Relaxed structures: P2/c InNbO4(110) on Fm-3m GeTe(110)

2 cells of InNbO4(110) on 3 of GeTe(110), with [1-10] along [1-1-2]; the film is strained by +0.1% and −3.6% in the plane and +2.2% along its normal. The learned potential PET-MAD placed the film on the substrate, for up to three pairs of terminations. DFT then relaxed up to 6 Å on each side of the interface, with the rest of the substrate held and the rest of the film rigid, and the same atoms of each slab alone.

The interface (33 Ge, 20 In, 20 Nb, 80 O and 33 Te atoms), relaxed in r2SCAN+rVV10:
186
Lattice="4.2036 5.9447 0 -8.4071 5.9447 0 0 0 56" pbc="T T F"
Te 0.003 2.885 7.061
Te -4.201 8.83 7.061
Te 0.002 8.83 7.061
Ge 0.003 0.172 7.354
Ge -4.2 6.117 7.354
Ge 0.003 6.117 7.354
Ge -2.098 3.04 8.948
Ge 2.106 3.04 8.948
Ge -2.098 8.985 8.948
Te -6.303 5.878 9.19
Te -2.099 5.878 9.19
Te 2.104 5.878 9.19
Te 0 2.919 11.391
Te -4.204 8.864 11.391
Te 0 8.864 11.391
Ge 0.002 0.193 11.474
Ge -4.202 6.138 11.474
Ge 0.002 6.138 11.474
Ge -2.102 2.972 13.427
Ge 2.102 2.972 13.427
Te -6.305 5.945 13.427
Te -2.102 5.945 13.427
Te 2.102 5.945 13.427
Ge -2.102 8.917 13.427
Ge 0 0 15.528
Te -4.204 2.972 15.528
Te 0 2.972 15.528
Ge -4.204 5.945 15.528
Ge 0 5.945 15.528
Te -4.204 8.917 15.528
Ge -2.102 2.972 17.63
Ge 2.102 2.972 17.63
Te -6.305 5.945 17.63
Te -2.102 5.945 17.63
Te 2.102 5.945 17.63
Ge -2.102 8.917 17.63
Ge 0 0 19.732
Te -4.204 2.972 19.732
Te 0 2.972 19.732
Ge -4.204 5.945 19.732
Ge 0 5.945 19.732
Te -4.204 8.917 19.732
Ge -2.102 2.972 21.834
Ge 2.102 2.972 21.834
Te -6.305 5.945 21.834
Te -2.102 5.945 21.834
Te 2.102 5.945 21.834
Ge -2.102 8.917 21.834
Ge -0.016 0.201 23.797
Te -4.155 2.956 23.832
Te -0.024 2.938 23.897
Ge 0.046 6.138 23.887
Ge -4.336 6.169 23.894
Te -4.259 8.918 23.904
Ge -1.937 9.145 25.996
Te -2.075 5.884 26.11
Te 1.985 5.9 26.129
Te -6.213 5.974 26.069
Ge 1.881 3.064 26.194
Ge -2.035 2.994 26.331
Ge -0.073 6.352 27.843
Te -4.118 8.999 27.781
Ge -4.185 6.28 27.931
Te -4.251 3.049 28.048
Te -0.07 2.791 28.297
Ge 3.3 6.292 29.494
O 1.847 7.214 30.221
O -5.565 7.53 30.156
O -2.396 10.569 30.245
O -1.76 4.853 30.344
In -0.02 6.022 30.584
In -3.969 9.055 30.581
Nb -2.229 3.174 30.88
O 0.106 0.649 31.127
Nb -6.389 6.223 31.093
O -3.969 3.278 31.322
O 1.109 4.387 31.308
O -2.985 7.381 31.33
O -1.282 2.872 32.458
O -0.551 6.726 32.543
O -4.749 9.763 32.452
O -5.357 5.794 32.587
Nb 1.782 3.981 32.935
Nb -2.439 6.955 33.004
O -6.901 7.992 33.078
In -0.404 1.05 33.16
In -4.548 3.939 33.202
O -2.759 5.103 33.312
O 2.03 6.002 33.354
O -2.18 8.994 33.39
O 0.287 4.549 34.198
O -7.619 5.531 34.216
O -3.953 7.586 34.216
O -3.363 2.514 34.297
In -1.601 3.776 34.504
Nb 0.5 6.61 34.504
In -5.814 6.739 34.513
Nb -3.699 9.613 34.52
O -5.579 9.711 34.943
O -1.362 6.766 34.977
O -0.687 1.907 35.144
O -4.948 4.856 35.179
O 1.196 6.314 36.222
O -3.008 9.287 36.222
O -2.342 4.359 36.383
O -6.545 7.331 36.383
Nb -0.014 1.535 36.844
Nb -4.218 4.507 36.844
In 2.092 4.46 36.863
In -2.112 7.432 36.863
O 3.87 5.638 37.115
O -0.334 8.61 37.115
O 0.251 3.574 37.156
O -3.953 6.546 37.156
O -1.542 2.17 38.006
O -5.745 5.142 38.006
O -0.959 6.05 38.047
O -5.163 9.022 38.047
Nb -1.276 4.208 38.319
Nb -5.48 7.181 38.319
In 0.822 7.227 38.297
In -3.382 10.199 38.297
O -3.151 4.355 38.779
O -7.355 7.327 38.779
O 1.716 5.372 38.942
O -2.488 8.344 38.942
O -0.581 3.89 40.02
O -4.784 6.862 40.02
O 0.085 7.879 40.181
O -4.118 10.852 40.181
Nb 2.413 5.056 40.642
Nb -1.79 8.028 40.642
In 0.315 2.036 40.661
In -3.888 5.008 40.661
O 2.094 3.213 40.913
O -2.11 6.186 40.913
O -1.526 1.149 40.954
O -5.73 4.122 40.954
O -2.736 3.626 41.845
O 0.886 5.69 41.804
O -6.939 6.598 41.845
O -3.318 8.662 41.804
In -0.955 4.802 42.095
Nb 1.151 7.729 42.117
In -5.159 7.775 42.095
Nb -3.053 10.701 42.117
O -0.724 7.876 42.577
O -4.928 10.848 42.577
O -0.061 2.948 42.74
O -4.264 5.92 42.74
O 1.868 7.376 43.807
O -2.336 10.348 43.807
O -1.705 5.448 43.974
O -5.909 8.42 43.974
Nb 0.635 2.631 44.438
Nb -3.568 5.604 44.438
In 2.766 5.53 44.46
In -1.438 8.502 44.46
O 0.358 0.779 44.703
O -3.846 3.752 44.703
O 0.917 4.674 44.781
O -3.287 7.646 44.781
O -0.894 3.26 45.584
O -5.098 6.233 45.584
O -0.293 7.122 45.61
O -4.497 10.095 45.61
In -2.692 2.299 45.82
In -6.896 5.272 45.82
Nb -0.652 5.29 45.922
Nb -4.856 8.262 45.922
O 1.673 2.54 46.427
O -2.53 5.513 46.427
O 2.546 6.491 46.528
O -1.658 9.463 46.528
O -0.093 5.011 47.627
O -4.297 7.983 47.627
O -3.349 2.601 47.767
O -7.553 5.574 47.767
In 1.055 3.408 48.245
Nb 3.418 6.216 48.156
In -3.148 6.38 48.245
Nb -0.785 9.188 48.156
O -0.263 1.951 48.885
O 2.454 4.788 48.937
O -4.467 4.923 48.885
O -1.75 7.76 48.937

The strained slab of P2/c InNbO4(110) alone (20 In, 20 Nb and 80 O atoms), relaxed in r2SCAN+rVV10:
120
Lattice="4.2036 5.9447 0 -8.4071 5.9447 0 0 0 32" pbc="T T F"
O -1.319 4.453 6.525
O -5.523 7.426 6.526
O 1.404 7.293 6.585
O -2.799 10.265 6.585
In 0.071 5.842 7.224
In -4.132 8.814 7.224
Nb -2.278 3.026 7.315
Nb -6.481 5.998 7.316
O 0.285 0.691 7.708
O -3.919 3.664 7.708
O 1.23 4.249 7.849
O -2.973 7.221 7.849
O -1.412 2.754 8.945
O -5.616 5.726 8.946
O -0.54 6.711 9.056
O -4.743 9.683 9.056
Nb 1.781 3.959 9.559
Nb -2.423 6.931 9.559
In -0.373 1.001 9.654
In -4.576 3.973 9.654
O 1.425 2.124 9.86
O -2.778 5.096 9.86
O 2.027 5.99 9.895
O -2.176 8.963 9.895
O 0.219 4.566 10.705
O -3.985 7.539 10.705
O -3.433 2.523 10.787
O -7.637 5.495 10.787
In -1.637 3.713 11.013
Nb 0.5 6.613 11.036
In -5.84 6.686 11.013
Nb -3.704 9.586 11.036
O -1.368 6.762 11.5
O -5.571 9.734 11.5
O -0.738 1.867 11.674
O -4.941 4.84 11.674
O 1.188 6.295 12.741
O -3.015 9.268 12.741
O -2.349 4.34 12.903
O -6.553 7.312 12.903
Nb -0.021 1.516 13.363
In 2.084 4.441 13.383
Nb -4.225 4.488 13.363
In -2.119 7.413 13.383
O 3.863 5.619 13.635
O -0.341 8.591 13.635
O 0.243 3.555 13.676
O -3.96 6.527 13.676
O -1.549 2.151 14.525
O -5.753 5.123 14.525
O -0.967 6.031 14.566
O -5.17 9.003 14.566
Nb -1.284 4.189 14.839
Nb -5.487 7.162 14.839
In 0.814 7.208 14.817
In -3.389 10.18 14.817
O -3.159 4.336 15.298
O -7.362 7.309 15.298
O 1.708 5.353 15.461
O -2.495 8.325 15.461
O -0.588 3.871 16.539
O -4.792 6.843 16.539
O 0.078 7.86 16.701
O -4.126 10.833 16.701
In 0.308 2.017 17.181
In -3.896 4.989 17.181
Nb 2.406 5.036 17.161
Nb -1.798 8.009 17.161
O 2.086 3.194 17.433
O -2.118 6.167 17.433
O -1.533 1.13 17.474
O -5.737 4.103 17.474
O 0.878 5.671 18.323
O -3.325 8.643 18.323
O -2.743 3.607 18.364
O -6.947 6.579 18.364
In -0.962 4.783 18.615
Nb 1.143 7.71 18.637
In -5.166 7.756 18.615
Nb -3.06 10.682 18.637
O -0.732 7.857 19.096
O -4.935 10.829 19.096
O -0.068 2.929 19.259
O -4.272 5.901 19.259
O 1.86 7.357 20.326
O -2.343 10.329 20.326
O -1.713 5.429 20.493
O -5.916 8.401 20.493
Nb 0.628 2.612 20.958
In 2.759 5.511 20.979
Nb -3.576 5.585 20.958
In -1.445 8.483 20.979
O 0.35 0.76 21.222
O -3.853 3.733 21.222
O 0.909 4.655 21.3
O -3.294 7.627 21.3
O -0.902 3.241 22.104
O -5.105 6.214 22.104
O -0.3 7.104 22.13
O -4.504 10.076 22.13
In -2.7 2.28 22.34
In -6.903 5.253 22.34
Nb -0.66 5.271 22.442
Nb -4.863 8.243 22.442
O 1.666 2.521 22.946
O -2.538 5.494 22.946
O 2.538 6.472 23.047
O -1.665 9.444 23.047
O -0.101 4.992 24.146
O -4.304 7.964 24.146
O -3.357 2.582 24.286
O -7.56 5.555 24.286
Nb 3.411 6.197 24.676
Nb -0.793 9.169 24.676
In 1.048 3.389 24.764
In -3.156 6.361 24.764
O -0.271 1.932 25.404
O -4.474 4.904 25.404
O 2.447 4.769 25.456
O -1.757 7.741 25.456
